Relaxed surfaces of Ir2SnGa2 (P-4c2)

Miller indices refer to the conventional cell with roughly a = 6.0 Å, c = 9.7 Å. A slab's termination, or an adsorbate's site, needn't be the most stable one. Unless it was free, the lattice is the bulk crystal's, which may come from another functional.

A (102) slab (48 Ga, 48 Ir and 24 Sn atoms), relaxed in r2SCAN with the first 60 atoms held:
120
Lattice="11.8008 0 0 0 15.365 0 0 0 25.3648" pbc="T T F"
Ga 4.111 4.519 6.272
Ga 10.011 4.519 6.272
Ga 1.79 12.202 6.272
Ga 7.69 12.202 6.272
Ga 1.577 0.591 6.604
Ga 7.477 0.591 6.604
Ga 4.324 8.273 6.604
Ga 10.224 8.273 6.604
Sn 0.978 4.01 6.998
Sn 6.878 4.01 6.998
Sn 4.923 11.692 6.998
Sn 10.823 11.692 6.998
Ir 5.785 6.371 7.133
Ir 11.686 6.371 7.133
Ir 0.115 14.054 7.133
Ir 6.015 14.054 7.133
Ir 3.018 2.499 7.371
Ir 8.918 2.499 7.371
Ir 2.882 10.181 7.371
Ir 8.783 10.181 7.371
Ga 4.058 0.21 7.516
Ga 9.958 0.21 7.516
Ga 1.843 7.892 7.516
Ga 7.743 7.892 7.516
Ir 2.846 5.671 8.105
Ir 8.746 5.671 8.105
Ir 3.054 13.354 8.105
Ir 8.955 13.354 8.105
Ir 0.01 1.718 8.295
Ir 5.911 1.718 8.295
Ir 5.89 9.401 8.295
Ir 11.79 9.401 8.295
Ga 4.452 3.837 8.945
Ga 10.353 3.837 8.945
Ga 1.448 11.519 8.945
Ga 7.348 11.519 8.945
Sn 4.841 7.063 9.397
Sn 10.741 7.063 9.397
Sn 1.06 14.745 9.397
Sn 6.96 14.745 9.397
Ga 2.02 2.357 9.689
Ga 7.92 2.357 9.689
Ga 3.88 10.039 9.689
Ga 9.781 10.039 9.689
Ga 1.413 5.248 10.075
Ga 7.313 5.248 10.075
Ga 4.488 12.931 10.075
Ga 10.388 12.931 10.075
Sn 4.841 1.008 10.755
Sn 10.741 1.008 10.755
Sn 1.06 8.691 10.755
Sn 6.96 8.691 10.755
Ir 0 3.379 10.864
Ir 5.9 3.379 10.864
Ir 0 11.061 10.864
Ir 5.9 11.061 10.864
Ir 2.95 6.958 11.178
Ir 8.851 6.958 11.178
Ir 2.95 14.641 11.178
Ir 8.851 14.641 11.178
Ir -0.001 6.377 11.846
Ir 5.899 6.376 11.847
Ga 1.982 12.438 11.809
Ga 7.88 12.439 11.81
Ir 2.95 2.494 11.938
Ir 8.851 2.494 11.937
Ir 2.973 10.179 11.94
Ir 8.872 10.18 11.938
Ir 0.01 14.031 11.888
Ir 5.91 14.033 11.884
Ga 3.914 4.79 12.048
Ga 9.814 4.793 12.068
Ga 1.444 0.675 12.687
Ga 7.349 0.674 12.69
Ga 4.445 8.312 12.732
Ga 10.342 8.313 12.735
Sn 0.978 4.058 13.112
Sn 6.869 4.052 13.113
Sn 4.831 11.73 13.127
Sn 10.726 11.731 13.123
Ga 1.921 6.828 13.448
Ga 7.828 6.807 13.449
Ga 4.007 14.636 13.435
Ga 9.903 14.637 13.433
Ga 4.507 2.098 13.797
Ga 10.408 2.105 13.797
Ga 1.416 9.797 13.777
Ga 7.32 9.794 13.775
Ir 8.952 3.982 14.638
Ir 0.07 0.323 14.718
Ir 5.978 0.322 14.719
Ir 3.047 3.957 14.664
Ir 0.007 7.979 14.717
Ir 5.915 7.974 14.711
Ir 2.934 11.48 14.949
Ir 8.835 11.481 14.948
Sn 1.13 13.347 15.035
Sn 7.033 13.348 15.064
Sn 4.882 5.671 15.312
Sn 10.792 5.67 15.33
Ga 2.024 1.764 15.405
Ga 7.923 1.785 15.406
Ir 0.088 3.291 15.496
Ir 5.98 3.293 15.498
Ga 4.009 9.34 15.485
Ga 9.905 9.344 15.498
Ir 5.859 11.007 15.464
Ir 11.753 11.012 15.464
Ir 3.118 14.931 15.648
Ir 9.014 14.952 15.643
Ir 2.81 7.165 15.662
Ir 8.715 7.161 15.66
Ga 1.593 5.148 16.247
Ga 7.487 5.149 16.241
Ga 4.437 12.961 16.196
Ga 10.336 12.979 16.18
Sn 4.652 1.427 16.844
Sn 10.556 1.433 16.846
Sn 1.417 9.203 16.763
Sn 7.309 9.188 16.767
